Relaxed point defects in Cu2SiZnTe4 (I-4)

Each is one defect in a periodic cell, named by the atoms that it adds and removes. Nearby atoms may have rearranged, and its site needn't be the most stable one. Unless it was free, the lattice is the bulk crystal's, which may come from another functional.

One interstitial H atom (Cu12HSi6Te24Zn6, charge +1), relaxed in r2SCAN:
49
Lattice="2.9925 -8.9776 -5.9359 2.9925 8.9776 -5.9359 8.9776 -2.9925 5.9359" pbc="T T T"
Cu 5.984 -2.977 -8.889
Zn 8.957 -0.026 -8.89
Cu 5.982 2.987 -8.902
Te 7.422 -4.465 -7.393
Te 4.527 -1.514 -7.404
Te 10.515 -1.526 -7.401
Te 7.437 1.52 -7.403
Te 4.541 4.451 -7.396
Si 5.972 0.019 -5.957
Si 5.966 -5.988 -5.929
Cu 8.974 -2.993 -5.946
Cu 3.004 3.016 -5.92
Si 5.969 5.984 -5.927
Te 4.442 -4.54 -4.479
Te 7.416 -1.511 -4.503
Te 13.495 -1.443 -4.479
Te 4.445 1.43 -4.466
Te 10.483 1.472 -4.512
Te 7.516 4.545 -4.479
Te 4.455 7.432 -4.471
Te 7.474 -7.427 -4.438
Te 10.447 -4.505 -4.439
Cu 9.245 -0.341 -3.292
Zn 5.907 3.069 -3.064
Cu 8.976 -5.984 -2.967
Zn 12.004 -2.974 -2.962
Cu 2.976 -0.02 -2.964
Zn 11.997 2.977 -2.951
Cu 8.969 5.983 -2.956
Zn 5.937 -3.037 -2.932
H 8.531 0.797 -2.247
Te 10.432 -7.457 -1.477
Te 7.526 -4.515 -1.47
Te 4.424 -1.485 -1.46
Te 1.544 1.465 -1.467
Te 10.434 4.509 -1.474
Te 10.455 -1.485 -1.421
Te 7.33 1.628 -1.27
Si 8.995 -8.985 -0.025
Cu 5.972 -5.98 -0.011
Cu 11.965 -5.977 -0.014
Si 8.956 -3.004 0.012
Cu 5.912 -0.057 0.073
Si 9.043 3.069 0.095
Te 10.487 -4.449 1.463
Te 7.462 -1.551 1.486
Te 10.509 1.538 1.497
Zn 8.981 -0.01 2.991
Cu 8.975 -2.992 5.932

One interstitial H atom (Cu12HSi6Te24Zn6, charge -1), relaxed in r2SCAN:
49
Lattice="2.9925 -8.9776 -5.9359 2.9925 8.9776 -5.9359 8.9776 -2.9925 5.9359" pbc="T T T"
Cu 5.956 -2.973 -8.904
Te 10.456 -1.587 -7.517
Te 7.392 -4.478 -7.409
Te 7.453 1.524 -7.398
Te 4.534 4.483 -7.411
Te 4.518 -1.553 -7.347
Cu 8.943 -3.009 -5.993
Si 5.961 -5.995 -5.93
Si 5.987 0.004 -5.942
Si 11.531 -0.44 -5.487
H 10.678 -1.313 -4.601
Te 4.485 -4.501 -4.468
Te 10.455 -4.491 -4.459
Te 7.53 -1.406 -4.474
Te 4.466 1.466 -4.492
Te 7.491 4.538 -4.498
Te 4.455 7.438 -4.485
Te 7.504 -7.381 -4.429
Te 13.613 -1.496 -4.425
Te 10.381 1.583 -4.403
Zn 5.978 -8.96 -2.994
Zn 6.019 -2.958 -2.968
Zn 12.049 -2.987 -2.952
Cu 2.996 0.02 -2.984
Zn 5.965 3.007 -2.97
Cu 9.08 -6.004 -2.911
Cu 3.036 -5.947 -2.949
Cu 8.931 0.1 -2.918
Te 7.561 -4.481 -1.49
Te 4.444 -1.451 -1.463
Te 10.426 -1.447 -1.487
Te 1.533 1.503 -1.506
Te 10.417 4.537 -1.466
Te 7.467 1.514 -1.411
Te 10.28 -7.573 -1.321
Cu 11.888 -6.053 -0.04
Cu 5.992 -5.924 -0.042
Si 2.987 -2.975 -0.007
Si 8.98 -2.947 0.002
Cu 0.04 -0.004 -0.045
Cu 5.946 0.016 0.049
Cu 11.943 0.031 -0.007
Si 8.96 3.03 0.02
Te 10.504 -4.414 1.446
Te 7.486 -1.5 1.479
Te 10.465 1.562 1.472
Cu 6.009 -3.001 2.904
Zn 8.997 -5.929 2.979
Zn 8.885 0.142 3.074

One interstitial H atom (Cu12HSi6Te24Zn6, atomic moments summing to 0.6 μB), loosely relaxed in r2SCAN:
49
Lattice="2.9925 -8.9776 -5.9359 2.9925 8.9776 -5.9359 8.9776 -2.9925 5.9359" pbc="T T T"
Zn 8.962 -0.026 -8.888
Cu 5.987 2.984 -8.903
Cu 6.029 -2.978 -8.847
Te 7.463 -4.458 -7.364
Te 4.532 -1.508 -7.416
Te 10.522 -1.518 -7.396
Te 7.44 1.517 -7.396
Te 4.533 4.445 -7.405
Si 5.969 0.009 -5.951
Cu 3.007 -8.97 -5.922
Si 5.989 -5.986 -5.935
Cu 8.993 -2.974 -5.924
Cu 8.968 2.993 -5.932
Si 5.962 5.964 -5.93
Te 4.451 -4.546 -4.485
Te 10.454 -4.501 -4.456
Te 7.425 -1.499 -4.496
Te 13.49 -1.451 -4.469
Te 4.399 1.412 -4.517
Te 10.5 1.479 -4.493
Te 7.504 4.535 -4.467
Te 4.466 7.424 -4.461
Te 7.476 -7.433 -4.431
Cu 9.186 -0.262 -3.244
Zn 5.852 3.04 -3.104
Cu 8.985 -5.969 -2.977
Zn 11.958 -2.986 -2.967
Cu 2.972 -0.03 -2.967
Zn 5.939 -3.033 -2.936
Zn 11.988 3.02 -2.916
H 8.533 0.92 -2.196
Te 10.451 -7.467 -1.507
Te 7.518 -4.522 -1.468
Te 4.408 -1.505 -1.464
Te 10.474 4.576 -1.48
Te 10.422 -1.478 -1.434
Te 1.559 1.451 -1.446
Te 7.149 1.606 -1.319
Si 9.009 -8.975 -0.025
Cu 11.973 -5.984 -0.032
Si 8.956 -3.008 0.007
Cu 11.97 0.011 -0.013
Cu 5.883 -0.098 0.069
Si 9.061 2.999 0.055
Te 10.493 -4.46 1.448
Te 7.469 -1.547 1.472
Te 10.618 1.49 1.56
Cu 5.98 -2.985 2.971
Zn 9.03 -0.023 2.964
